Relaxed structures from a DFT study of Au on In's site in In2O3 (Ia-3)

They can include metastable forms and reference structures, such as a clean host or a free molecule. Learned potentials proposed many of the starting structures, and made any amorphous part.

A periodic cell (AuIn63O96, charge +2), relaxed in HSE06:
160
Lattice="-10.1395 0 10.1395 -10.1395 0 -10.1395 0 -10.1395 -10.1395" pbc="T T T"
O -8.947 -9.022 -16.778
O -11.706 -8.948 -16.352
In -10.134 -7.603 -15.55
In -7.609 -9.806 -15.219
O -13.644 -8.946 -14.098
O -8.998 -8.574 -14.017
O -11.252 -6.636 -14.015
O -6.215 -9.025 -13.649
In -14.869 -10.136 -12.679
In -12.675 -7.605 -12.674
In -7.603 -7.615 -12.665
In -10.481 -5.074 -12.67
O -11.334 -9.029 -11.706
O -8.935 -6.191 -11.704
O -3.831 -8.465 -11.407
O -8.573 -8.953 -11.258
O -14.099 -8.574 -11.334
O -6.175 -6.655 -11.325
O -11.706 -6.264 -11.251
O -11.258 -3.503 -11.326
In -10.144 -7.61 -10.48
In -12.68 -9.799 -10.143
In -2.527 -9.802 -10.116
In -7.621 -5.413 -10.127
In -12.673 -4.73 -10.133
In -15.217 -7.607 -9.799
In -5.074 -7.563 -9.774
In -10.134 -2.546 -9.794
O -16.793 -8.942 -9.036
O -6.627 -8.934 -9.038
O -1.116 -8.58 -8.996
O -13.645 -6.262 -8.997
O -3.486 -6.256 -9.035
O -8.58 -3.877 -9.018
O -11.699 -1.195 -9.03
O -11.261 -8.575 -8.935
O -9.032 -6.639 -8.935
O -14.093 -3.501 -8.946
O -14.023 -9.022 -8.573
O -3.885 -9.007 -8.636
O -16.403 -6.188 -8.57
O -6.263 -6.172 -8.567
O -11.338 -3.967 -8.557
O -8.948 -1.119 -8.577
In -5.415 -10.138 -7.617
In -17.745 -7.605 -7.605
In -12.685 -7.614 -7.602
In -7.605 -7.605 -7.605
In -2.526 -7.596 -7.607
In -14.876 -5.061 -7.608
In -9.796 -5.072 -7.592
In -4.728 -5.058 -7.589
In -12.675 -2.535 -7.605
In -7.604 -2.536 -7.606
In -10.475 -0.01 -7.601
O -14.012 -1.104 -6.653
O -8.948 -9.038 -6.642
O -11.326 -6.203 -6.572
O -1.188 -6.188 -6.636
O -16.403 -3.951 -6.632
O -6.263 -3.949 -6.631
O -16.32 -8.582 -6.265
O -6.179 -8.571 -6.274
O -3.949 -6.635 -6.275
O -9.021 -3.508 -6.262
O -11.258 -1.57 -6.263
O -11.725 -8.954 -6.174
O -14.095 -6.63 -6.214
O -18.697 -6.268 -6.173
O -8.584 -6.275 -6.171
O -13.652 -3.875 -6.179
O -3.501 -3.866 -6.178
O -6.633 -1.193 -6.189
In -10.137 -7.647 -5.435
In -15.216 -2.525 -5.415
In -5.068 -2.523 -5.414
In -7.59 -9.797 -5.082
In -12.685 -5.408 -5.093
In -2.531 -5.411 -5.066
In -17.732 -4.726 -5.068
In -7.595 -4.725 -5.076
In -12.677 -0.341 -5.076
In -15.233 -7.614 -4.732
In -5.067 -7.6 -4.729
In -10.131 -2.532 -4.735
O -6.638 -6.257 -3.951
O -11.7 -3.926 -3.955
O -8.571 -1.194 -3.952
O -9.036 -8.555 -3.884
O -16.713 -6.256 -3.936
O -1.566 -3.865 -3.949
O -16.311 -3.514 -3.865
O -6.174 -3.487 -3.872
O -14.092 -1.567 -3.883
O -3.937 -1.503 -3.884
O -13.535 -8.872 -3.829
O -11.381 -6.746 -3.802
O -6.276 -9.019 -3.505
O -3.877 -6.181 -3.504
O -19.076 -3.962 -3.5
O -8.945 -3.96 -3.511
O -11.333 -1.143 -3.504
O -13.942 -6.31 -3.395
Au -12.676 -7.605 -2.535
In -7.608 -7.595 -2.544
In -15.575 -5.067 -2.493
In -5.411 -5.064 -2.536
In -10.478 -5.047 -2.544
In -17.745 -2.535 -2.535
In -12.684 -2.538 -2.544
In -7.605 -2.535 -2.535
In -2.527 -2.533 -2.525
In -9.8 -0.007 -2.533
In -4.733 -0.023 -2.525
O -11.409 -8.899 -1.675
O -8.997 -6.185 -1.56
O -14.024 -3.966 -1.585
O -3.878 -3.928 -1.565
O -16.414 -1.109 -1.569
O -6.266 -1.11 -1.558
O -6.213 -6.636 -1.192
O -11.816 -6.338 -1.241
O -11.273 -3.567 -1.186
O -19.178 -1.556 -1.205
O -9.037 -1.583 -1.198
O -8.638 -8.954 -1.133
O -16.782 -3.878 -1.101
O -6.64 -3.877 -1.118
O -13.645 -1.206 -1.121
O -3.511 -1.144 -1.114
In -10.118 -7.596 -0.337
In -15.222 -2.52 -0.343
In -5.08 -2.539 -0.334
In -7.602 -5.404 0.009
In -12.717 -4.705 0.003
In -17.757 -0.345 -0.002
In -7.616 -0.346 0.006
In -10.143 -2.548 0.344
O -8.578 -3.877 1.119
O -11.71 -1.205 1.109
O -9.031 -6.628 1.195
O -14.109 -3.498 1.193
O -16.332 -1.561 1.193
O -6.19 -1.562 1.193
O -11.346 -3.969 1.556
O -8.947 -1.122 1.561
In -9.795 -5.064 2.546
In -12.675 -2.535 2.535
In -7.606 -2.534 2.536
In -15.555 -0.006 2.524
In -10.483 -0.012 2.52
O -14.005 -1.102 3.514
O -9.019 -3.509 3.877
O -11.241 -1.573 3.877
O -6.631 -1.194 3.948
In -12.633 -0.365 5.067
In -10.128 -2.551 5.413
O -8.568 -1.193 6.171
O -11.326 -1.105 6.655
In -9.775 -0.004 7.563

A periodic cell (AuIn63O96), relaxed in HSE06:
160
Lattice="-10.1395 0 10.1395 -10.1395 0 -10.1395 0 -10.1395 -10.1395" pbc="T T T"
In -10.471 -10.136 -17.734
O -8.907 -9.017 -16.776
O -11.675 -8.946 -16.306
In -10.115 -7.592 -15.545
In -7.586 -9.783 -15.212
O -13.641 -8.946 -14.093
O -8.991 -8.585 -14.017
O -11.239 -6.646 -14.005
O -6.128 -8.836 -13.777
In -9.788 -10.136 -12.68
In -4.67 -10.11 -12.698
In -12.675 -7.606 -12.675
In -7.614 -7.561 -12.668
In -10.488 -5.063 -12.663
O -11.329 -9.029 -11.712
O -8.984 -6.169 -11.651
O -8.561 -8.933 -11.274
O -14.096 -8.585 -11.333
O -3.947 -8.564 -11.288
O -6.193 -6.644 -11.288
O -11.263 -3.508 -11.316
O -11.734 -6.27 -11.247
In -10.144 -7.597 -10.48
In -12.67 -9.811 -10.157
In -2.533 -9.796 -10.122
In -7.607 -5.412 -10.122
In -12.681 -4.725 -10.133
In -15.21 -7.604 -9.798
In -5.07 -7.604 -9.772
In -10.14 -2.534 -9.79
O -16.766 -8.948 -8.997
O -6.643 -8.942 -9.01
O -11.253 -8.585 -8.961
O -13.653 -6.26 -8.997
O -3.497 -6.266 -9.009
O -8.581 -3.876 -9.011
O -14.099 -3.49 -8.951
O -11.7 -1.193 -9.011
O -1.105 -8.568 -8.92
O -9.036 -6.641 -8.919
O -14.009 -9.031 -8.588
O -16.411 -6.177 -8.588
O -11.341 -3.956 -8.562
O -8.939 -1.112 -8.561
O -3.87 -9.026 -8.544
O -6.27 -6.182 -8.545
In -5.418 -10.134 -7.603
In -17.753 -7.582 -7.624
In -12.667 -7.626 -7.624
In -7.616 -7.601 -7.589
In -2.525 -7.607 -7.589
In -9.809 -5.072 -7.595
In -4.722 -5.074 -7.603
In -14.898 -5.034 -7.629
In -12.676 -2.534 -7.601
In -7.604 -2.535 -7.601
O -8.955 -9.025 -6.627
O -11.373 -6.192 -6.637
O -1.186 -6.184 -6.627
O -6.264 -3.95 -6.635
O -16.42 -3.934 -6.647
O -14.016 -1.119 -6.634
O -16.275 -8.567 -6.282
O -6.193 -8.565 -6.256
O -14.144 -6.642 -6.281
O -3.948 -6.643 -6.255
O -9.026 -3.501 -6.259
O -11.254 -1.568 -6.26
O -11.714 -8.953 -6.206
O -18.705 -6.256 -6.206
O -8.605 -6.263 -6.166
O -13.66 -3.895 -6.192
O -3.498 -3.89 -6.206
O -6.62 -1.174 -6.192
In -10.165 -7.616 -5.406
In -15.217 -2.52 -5.419
In -5.063 -2.549 -5.419
In -7.609 -9.788 -5.067
In -12.694 -5.425 -5.072
In -2.531 -5.421 -5.067
In -17.778 -4.679 -5.065
In -7.614 -4.728 -5.067
In -12.666 -0.341 -5.067
Au -15.209 -7.605 -4.924
In -5.07 -7.604 -4.722
In -10.14 -2.534 -4.723
O -6.64 -6.263 -3.954
O -11.729 -3.888 -3.964
O -1.582 -3.896 -3.95
O -8.551 -1.181 -3.964
O -9.042 -8.562 -3.865
O -11.289 -6.623 -3.878
O -6.199 -3.512 -3.882
O -16.322 -3.444 -3.885
O -14.082 -1.557 -3.882
O -3.958 -1.625 -3.884
O -13.388 -9.136 -3.765
O -17.031 -6.073 -3.766
O -14.152 -6.372 -3.637
O -6.264 -9.02 -3.502
O -3.877 -6.189 -3.502
O -19.123 -3.899 -3.482
O -8.96 -3.942 -3.501
O -11.321 -1.127 -3.501
In -15.61 -5.098 -2.559
In -12.666 -7.647 -2.528
In -7.606 -7.603 -2.536
In -10.492 -5.072 -2.54
In -5.413 -5.064 -2.54
In -17.744 -2.524 -2.532
In -12.685 -2.549 -2.548
In -7.595 -2.52 -2.548
In -2.536 -2.545 -2.532
In -14.867 -0.005 -2.54
O -8.951 -6.179 -1.572
O -14.022 -4.023 -1.627
O -3.883 -3.96 -1.559
O -16.397 -1.109 -1.56
O -6.258 -1.046 -1.627
O -11.296 -9.039 -1.511
O -6.184 -6.624 -1.194
O -11.266 -3.508 -1.202
O -19.156 -1.561 -1.176
O -9.013 -1.561 -1.202
O -8.546 -8.938 -1.107
O -11.719 -6.275 -1.135
O -16.783 -3.87 -1.107
O -6.635 -3.848 -1.122
O -13.644 -1.221 -1.122
O -3.497 -1.199 -1.107
In -15.217 -2.558 -0.365
In -5.063 -2.511 -0.365
In -10.136 -7.611 -0.34
In -7.61 -5.397 -0.017
In -12.684 -4.743 -0.014
In -17.738 -0.344 0.007
In -7.596 -0.327 -0.014
In -10.14 -2.534 0.328
O -8.577 -3.868 1.106
O -11.704 -1.201 1.106
O -9.028 -6.623 1.179
O -14.093 -3.513 1.165
O -16.32 -1.579 1.188
O -6.188 -1.556 1.165
O -11.334 -3.962 1.549
O -8.946 -1.107 1.55
In -9.799 -5.064 2.53
In -12.668 -2.549 2.52
In -7.612 -2.52 2.52
In -15.521 -0.035 2.511
In -10.481 -0.005 2.53
O -13.999 -1.135 3.492
O -9.035 -3.492 3.868
O -11.245 -1.577 3.868
O -6.643 -1.179 3.933
In -12.642 -0.389 5.075
In -10.14 -2.534 5.426
O -8.559 -1.173 6.19
O -11.296 -1.17 6.657
In -9.792 -0.006 7.616

A periodic cell (AuIn63O96, charge +2), relaxed in DD-r2SCAN (23.2% exact exchange):
160
Lattice="-10.079 0 10.079 -10.079 0 -10.079 0 -10.079 -10.079" pbc="T T T"
O -8.891 -8.971 -16.679
O -11.635 -8.893 -16.251
In -10.074 -7.558 -15.456
In -7.563 -9.748 -15.128
O -13.562 -8.89 -14.016
O -8.947 -8.523 -13.931
O -11.181 -6.597 -13.928
O -6.18 -8.973 -13.568
In -14.781 -10.076 -12.603
In -12.599 -7.559 -12.598
In -7.558 -7.568 -12.591
In -10.418 -5.043 -12.593
O -11.269 -8.978 -11.636
O -8.879 -6.151 -11.635
O -14.017 -8.522 -11.268
O -3.812 -8.414 -11.339
O -6.134 -6.617 -11.261
O -11.189 -3.482 -11.261
O -8.521 -8.897 -11.188
O -11.637 -6.229 -11.18
In -10.083 -7.564 -10.417
In -12.604 -9.74 -10.081
In -2.51 -9.746 -10.056
In -7.574 -5.381 -10.068
In -12.598 -4.701 -10.072
In -15.125 -7.56 -9.74
In -5.043 -7.52 -9.718
In -10.073 -2.532 -9.736
O -16.692 -8.886 -8.985
O -6.587 -8.879 -8.987
O -3.463 -6.223 -8.984
O -8.527 -3.852 -8.967
O -11.628 -1.191 -8.979
O -11.191 -8.523 -8.878
O -1.107 -8.529 -8.939
O -8.98 -6.6 -8.879
O -13.563 -6.226 -8.946
O -14.011 -3.479 -8.889
O -3.86 -8.957 -8.583
O -13.937 -8.969 -8.52
O -16.308 -6.147 -8.518
O -6.227 -6.133 -8.516
O -11.273 -3.946 -8.505
O -8.891 -1.11 -8.525
In -5.382 -10.077 -7.57
In -17.639 -7.559 -7.559
In -12.607 -7.566 -7.557
In -7.56 -7.559 -7.559
In -2.512 -7.553 -7.561
In -14.788 -5.03 -7.562
In -12.599 -2.52 -7.559
In -7.558 -2.521 -7.56
In -10.411 -0.01 -7.555
In -9.738 -5.042 -7.547
In -4.699 -5.029 -7.545
O -8.893 -8.986 -6.601
O -1.183 -6.149 -6.597
O -16.307 -3.93 -6.592
O -6.227 -3.928 -6.591
O -13.926 -1.094 -6.612
O -11.26 -6.161 -6.534
O -16.219 -8.53 -6.23
O -6.14 -8.519 -6.238
O -14.013 -6.59 -6.179
O -3.929 -6.596 -6.239
O -8.969 -3.487 -6.227
O -11.187 -1.561 -6.228
O -11.656 -8.896 -6.133
O -18.585 -6.233 -6.132
O -8.532 -6.24 -6.13
O -13.57 -3.848 -6.138
O -3.479 -3.841 -6.139
O -6.593 -1.188 -6.149
In -10.077 -7.598 -5.4
In -15.125 -2.508 -5.381
In -5.037 -2.508 -5.38
In -12.61 -5.373 -5.061
In -7.546 -9.738 -5.05
In -2.516 -5.378 -5.036
In -17.627 -4.698 -5.036
In -7.548 -4.697 -5.045
In -12.6 -0.338 -5.045
In -15.141 -7.57 -4.706
In -5.037 -7.555 -4.7
In -10.07 -2.517 -4.708
O -8.986 -8.502 -3.856
O -16.614 -6.22 -3.917
O -6.598 -6.222 -3.929
O -11.629 -3.9 -3.933
O -1.557 -3.84 -3.928
O -14.009 -1.558 -3.856
O -3.918 -1.495 -3.858
O -8.519 -1.189 -3.931
O -13.454 -8.818 -3.81
O -11.308 -6.704 -3.778
O -16.21 -3.493 -3.839
O -6.134 -3.466 -3.846
O -6.24 -8.968 -3.483
O -3.851 -6.141 -3.482
O -18.96 -3.94 -3.478
O -8.888 -3.94 -3.49
O -11.266 -1.133 -3.483
O -13.858 -6.268 -3.374
Au -12.599 -7.559 -2.519
In -7.562 -7.551 -2.526
In -15.48 -5.037 -2.48
In -10.413 -5.018 -2.53
In -5.378 -5.034 -2.52
In -17.639 -2.52 -2.519
In -12.606 -2.522 -2.527
In -7.56 -2.52 -2.519
In -2.514 -2.518 -2.511
In -9.741 -0.006 -2.518
In -4.707 -0.022 -2.508
O -11.341 -8.851 -1.664
O -13.936 -3.945 -1.576
O -3.854 -3.907 -1.555
O -16.318 -1.1 -1.56
O -8.94 -6.146 -1.549
O -6.231 -1.1 -1.548
O -6.173 -6.596 -1.186
O -11.745 -6.301 -1.228
O -11.201 -3.545 -1.18
O -8.986 -1.573 -1.192
O -19.067 -1.547 -1.199
O -8.585 -8.899 -1.121
O -16.681 -3.853 -1.093
O -6.601 -3.851 -1.107
O -13.562 -1.2 -1.11
O -3.49 -1.14 -1.105
In -10.058 -7.549 -0.332
In -15.13 -2.506 -0.34
In -5.05 -2.523 -0.33
In -7.557 -5.371 0.01
In -12.638 -4.679 0.003
In -17.651 -0.342 -0.002
In -7.572 -0.343 0.007
In -10.082 -2.532 0.342
O -8.527 -3.851 1.111
O -11.64 -1.199 1.1
O -8.98 -6.588 1.192
O -14.026 -3.477 1.188
O -16.231 -1.552 1.188
O -6.15 -1.553 1.189
O -11.28 -3.948 1.548
O -8.892 -1.112 1.553
In -9.737 -5.033 2.532
In -12.599 -2.52 2.52
In -7.561 -2.518 2.522
In -15.461 -0.006 2.509
In -10.421 -0.011 2.507
O -13.919 -1.091 3.493
O -8.968 -3.487 3.853
O -11.172 -1.562 3.853
O -6.593 -1.187 3.929
In -12.56 -0.361 5.038
In -10.069 -2.534 5.381
O -8.518 -1.187 6.133
O -11.263 -1.094 6.617
In -9.719 -0.003 7.521

A periodic cell (AuIn63O96), relaxed in DD-r2SCAN (23.2% exact exchange):
160
Lattice="-10.079 0 10.079 -10.079 0 -10.079 0 -10.079 -10.079" pbc="T T T"
In -10.408 -10.076 -17.631
O -8.852 -8.967 -16.679
O -11.605 -8.89 -16.207
In -10.053 -7.548 -15.453
In -7.541 -9.727 -15.123
O -13.559 -8.891 -14.015
O -8.94 -8.536 -13.934
O -11.169 -6.607 -13.921
O -6.094 -8.79 -13.696
In -9.732 -10.077 -12.606
In -4.645 -10.048 -12.625
In -12.599 -7.561 -12.602
In -7.566 -7.521 -12.592
In -10.423 -5.034 -12.59
O -11.265 -8.979 -11.645
O -8.927 -6.132 -11.584
O -14.015 -8.534 -11.27
O -11.193 -3.487 -11.254
O -8.511 -8.88 -11.205
O -3.927 -8.512 -11.224
O -6.152 -6.606 -11.224
O -11.663 -6.236 -11.179
In -10.084 -7.553 -10.419
In -12.595 -9.754 -10.099
In -2.518 -9.738 -10.064
In -7.562 -5.38 -10.064
In -12.605 -4.698 -10.075
In -15.119 -7.559 -9.744
In -5.04 -7.559 -9.714
In -10.08 -2.52 -9.734
O -16.667 -8.894 -8.951
O -6.605 -8.888 -8.96
O -13.572 -6.225 -8.95
O -3.476 -6.231 -8.96
O -8.529 -3.852 -8.962
O -11.63 -1.188 -8.962
O -11.183 -8.535 -8.908
O -1.095 -8.516 -8.866
O -8.985 -6.603 -8.866
O -14.018 -3.468 -8.899
O -13.923 -8.98 -8.539
O -3.845 -8.975 -8.494
O -16.315 -6.139 -8.539
O -6.236 -6.144 -8.495
O -11.276 -3.936 -8.513
O -8.884 -1.104 -8.513
In -5.386 -10.075 -7.56
In -12.591 -7.58 -7.583
In -17.647 -7.539 -7.583
In -14.81 -5.004 -7.587
In -9.751 -5.043 -7.552
In -4.695 -5.044 -7.56
In -12.6 -2.519 -7.558
In -7.559 -2.521 -7.558
In -7.571 -7.557 -7.546
In -2.509 -7.562 -7.546
O -8.901 -8.975 -6.59
O -11.307 -6.152 -6.6
O -1.179 -6.144 -6.59
O -16.324 -3.914 -6.61
O -6.229 -3.93 -6.597
O -13.93 -1.11 -6.597
O -16.177 -8.517 -6.253
O -14.061 -6.602 -6.253
O -11.647 -8.897 -6.169
O -6.153 -8.515 -6.223
O -3.927 -6.604 -6.222
O -18.591 -6.221 -6.169
O -13.578 -3.87 -6.155
O -3.476 -3.864 -6.167
O -8.975 -3.481 -6.227
O -11.184 -1.559 -6.227
O -6.581 -1.17 -6.155
O -8.554 -6.229 -6.128
In -10.106 -7.571 -5.375
In -15.126 -2.506 -5.388
In -5.033 -2.534 -5.388
In -7.564 -9.731 -5.038
In -12.619 -5.392 -5.044
In -2.516 -5.388 -5.038
In -17.67 -4.654 -5.038
In -7.569 -4.701 -5.039
In -12.591 -0.339 -5.039
Au -15.119 -7.56 -4.9
In -5.04 -7.559 -4.697
In -10.08 -2.52 -4.698
O -11.22 -6.583 -3.855
O -6.6 -6.228 -3.936
O -11.658 -3.862 -3.946
O -1.572 -3.87 -3.932
O -6.159 -3.491 -3.86
O -16.221 -3.426 -3.86
O -3.938 -1.613 -3.86
O -14.001 -1.549 -3.859
O -8.501 -1.178 -3.946
O -8.991 -8.511 -3.842
O -13.308 -9.076 -3.747
O -16.93 -6.043 -3.747
O -14.065 -6.328 -3.617
O -6.229 -8.97 -3.483
O -3.851 -6.149 -3.483
O -19.006 -3.881 -3.465
O -8.903 -3.922 -3.482
O -11.256 -1.118 -3.482
In -12.592 -7.598 -2.513
In -7.56 -7.558 -2.523
In -15.514 -5.07 -2.546
In -10.427 -5.042 -2.527
In -5.379 -5.034 -2.527
In -17.639 -2.511 -2.519
In -12.609 -2.533 -2.534
In -7.55 -2.506 -2.534
In -2.52 -2.529 -2.519
In -14.78 -0.006 -2.528
O -8.894 -6.14 -1.566
O -13.935 -4.002 -1.619
O -3.857 -3.938 -1.553
O -16.302 -1.101 -1.554
O -6.224 -1.037 -1.62
O -11.232 -8.987 -1.505
O -6.144 -6.585 -1.192
O -11.196 -3.487 -1.2
O -19.045 -1.553 -1.175
O -8.963 -1.553 -1.199
O -8.495 -8.883 -1.1
O -11.648 -6.239 -1.126
O -16.683 -3.847 -1.101
O -6.595 -3.823 -1.114
O -13.563 -1.217 -1.114
O -3.476 -1.192 -1.1
In -15.126 -2.544 -0.365
In -5.033 -2.495 -0.365
In -10.075 -7.566 -0.34
In -7.564 -5.364 -0.02
In -12.608 -4.715 -0.015
In -17.633 -0.342 0.004
In -7.551 -0.326 -0.015
In -10.08 -2.52 0.323
O -8.525 -3.843 1.094
O -11.635 -1.197 1.094
O -8.976 -6.584 1.172
O -14.011 -3.492 1.159
O -16.22 -1.572 1.18
O -6.148 -1.547 1.159
O -11.268 -3.942 1.538
O -8.891 -1.098 1.538
In -9.74 -5.034 2.512
In -12.593 -2.535 2.503
In -7.566 -2.505 2.503
In -15.428 -0.036 2.492
In -10.419 -0.005 2.512
O -13.914 -1.126 3.469
O -8.984 -3.471 3.84
O -11.175 -1.569 3.84
O -6.603 -1.176 3.912
In -12.568 -0.386 5.041
In -10.08 -2.52 5.389
O -8.508 -1.17 6.147
O -11.232 -1.159 6.614
In -9.736 -0.006 7.568

A periodic cell (AuIn63O96, charge +2), relaxed in r2SCAN:
160
Lattice="-10.1569 0 10.1569 -10.1569 0 -10.1569 0 -10.1569 -10.1569" pbc="T T T"
O -8.961 -9.039 -16.808
O -11.726 -8.963 -16.376
In -10.152 -7.617 -15.576
In -7.622 -9.823 -15.244
O -13.666 -8.96 -14.123
O -9.016 -8.588 -14.04
O -11.269 -6.648 -14.038
O -6.23 -9.042 -13.672
In -14.894 -10.154 -12.7
In -12.697 -7.618 -12.696
In -7.616 -7.627 -12.689
In -10.499 -5.082 -12.691
O -11.355 -9.045 -11.726
O -8.949 -6.2 -11.726
O -14.124 -8.587 -11.354
O -3.847 -8.49 -11.415
O -8.586 -8.967 -11.276
O -6.184 -6.668 -11.347
O -11.727 -6.276 -11.268
O -11.277 -3.507 -11.347
In -10.16 -7.622 -10.498
In -12.701 -9.815 -10.159
In -12.696 -4.737 -10.151
In -2.527 -9.822 -10.134
In -7.632 -5.423 -10.146
In -15.242 -7.619 -9.815
In -5.082 -7.58 -9.793
In -10.151 -2.551 -9.81
O -16.822 -8.956 -9.053
O -6.64 -8.949 -9.055
O -3.49 -6.27 -9.052
O -1.115 -8.594 -9.005
O -13.667 -6.273 -9.015
O -8.591 -3.884 -9.035
O -14.118 -3.505 -8.959
O -11.719 -1.2 -9.046
O -11.279 -8.587 -8.948
O -9.048 -6.652 -8.95
O -14.046 -9.038 -8.585
O -3.89 -9.027 -8.647
O -16.433 -6.197 -8.583
O -6.274 -6.183 -8.581
O -11.358 -3.974 -8.57
O -8.961 -1.12 -8.59
In -5.424 -10.155 -7.629
In -17.775 -7.618 -7.617
In -12.706 -7.624 -7.615
In -7.618 -7.618 -7.617
In -2.531 -7.611 -7.619
In -14.902 -5.069 -7.621
In -9.812 -5.081 -7.605
In -4.734 -5.068 -7.603
In -12.697 -2.539 -7.617
In -7.616 -2.541 -7.619
In -10.491 -0.01 -7.613
O -8.963 -9.053 -6.653
O -14.035 -1.104 -6.664
O -11.346 -6.209 -6.587
O -1.191 -6.198 -6.649
O -16.432 -3.958 -6.644
O -6.274 -3.957 -6.644
O -16.347 -8.596 -6.278
O -6.189 -8.584 -6.285
O -3.957 -6.648 -6.286
O -9.037 -3.513 -6.274
O -11.276 -1.574 -6.275
O -11.746 -8.966 -6.182
O -14.121 -6.642 -6.229
O -18.728 -6.279 -6.181
O -8.596 -6.286 -6.179
O -13.675 -3.879 -6.188
O -3.505 -3.872 -6.188
O -6.645 -1.196 -6.198
In -10.154 -7.656 -5.442
In -15.242 -2.527 -5.424
In -5.077 -2.528 -5.423
In -7.604 -9.813 -5.088
In -12.709 -5.413 -5.1
In -2.535 -5.421 -5.075
In -17.764 -4.733 -5.076
In -7.606 -4.732 -5.084
In -12.698 -0.341 -5.084
In -15.258 -7.63 -4.743
In -5.076 -7.613 -4.736
In -10.148 -2.535 -4.744
O -6.651 -6.269 -3.958
O -11.72 -3.927 -3.963
O -1.571 -3.871 -3.956
O -8.584 -1.197 -3.959
O -9.053 -8.568 -3.887
O -16.745 -6.268 -3.947
O -16.338 -3.518 -3.87
O -6.183 -3.492 -3.877
O -14.117 -1.571 -3.887
O -3.948 -1.509 -3.889
O -13.569 -8.898 -3.844
O -11.39 -6.746 -3.819
O -6.287 -9.035 -3.508
O -3.882 -6.19 -3.508
O -19.108 -3.969 -3.504
O -8.957 -3.968 -3.517
O -11.352 -1.141 -3.509
O -13.977 -6.311 -3.411
In -10.492 -5.056 -2.551
Au -12.697 -7.618 -2.539
In -7.62 -7.609 -2.545
In -15.6 -5.075 -2.501
In -5.421 -5.073 -2.54
In -17.775 -2.539 -2.539
In -12.703 -2.541 -2.547
In -7.618 -2.539 -2.539
In -2.533 -2.537 -2.53
In -9.816 -0.006 -2.538
In -4.744 -0.022 -2.526
O -11.417 -8.925 -1.666
O -9.006 -6.193 -1.562
O -14.045 -3.974 -1.589
O -3.884 -3.937 -1.568
O -16.442 -1.11 -1.573
O -6.279 -1.111 -1.56
O -6.22 -6.648 -1.194
O -11.825 -6.337 -1.233
O -11.288 -3.569 -1.189
O -19.213 -1.561 -1.207
O -9.054 -1.586 -1.2
O -8.648 -8.968 -1.13
O -16.811 -3.884 -1.103
O -6.652 -3.882 -1.118
O -13.666 -1.208 -1.121
O -3.516 -1.152 -1.114
In -10.135 -7.605 -0.334
In -15.246 -2.526 -0.344
In -5.089 -2.543 -0.333
In -7.614 -5.412 0.01
In -12.735 -4.715 0.004
In -17.787 -0.345 -0.001
In -7.63 -0.346 0.007
In -10.16 -2.551 0.346
O -8.591 -3.882 1.121
O -11.731 -1.207 1.111
O -9.046 -6.64 1.201
O -14.132 -3.503 1.195
O -16.357 -1.566 1.196
O -6.2 -1.566 1.197
O -11.365 -3.977 1.561
O -8.963 -1.121 1.567
In -12.697 -2.539 2.54
In -7.62 -2.538 2.542
In -15.582 -0.006 2.528
In -10.502 -0.01 2.526
In -9.811 -5.072 2.552
O -14.028 -1.102 3.519
O -9.036 -3.512 3.884
O -11.261 -1.575 3.885
O -6.645 -1.195 3.958
In -12.659 -0.364 5.076
In -10.147 -2.553 5.424
O -8.582 -1.195 6.183
O -11.349 -1.105 6.669
In -9.794 -0.003 7.58
